Relaxed structures from a DFT study of gaseous C2F4; name: tetrafluoroethylene

They can include metastable forms and fragments. An ion may have rearranged or come apart. Learned potentials proposed many of the starting structures.

The neutral form of the molecule with SMILES FC(F)=C(F)F (2 C and 4 F atoms, singlet), relaxed in ωB97X-D3(BJ):
6
pbc="F F F"
F 1.7 -0.102 -0.477
C 0.609 0.108 0.231
F 0.855 0.559 1.444
C -0.608 -0.109 -0.23
F -0.855 -0.559 -1.444
F -1.7 0.103 0.476

The cation of the molecule with SMILES FC(F)=C(F)F (2 C and 4 F atoms, charge +1, doublet), relaxed in ωB97X-D3(BJ):
6
pbc="F F F"
F 1.676 -0.128 -0.434
C 0.649 0.116 0.259
F 0.807 0.571 1.427
C -0.649 -0.116 -0.26
F -0.807 -0.572 -1.426
F -1.676 0.129 0.433

The anion of the molecule with SMILES FC(F)=C(F)F (2 C and 4 F atoms, charge -1, doublet), relaxed in ωB97X-D3(BJ):
6
pbc="F F F"
F 1.73 -0.016 -0.459
C 0.614 -0.226 0.341
F 0.842 0.515 1.493
C -0.614 0.226 -0.341
F -0.842 -0.516 -1.493
F -1.73 0.016 0.459
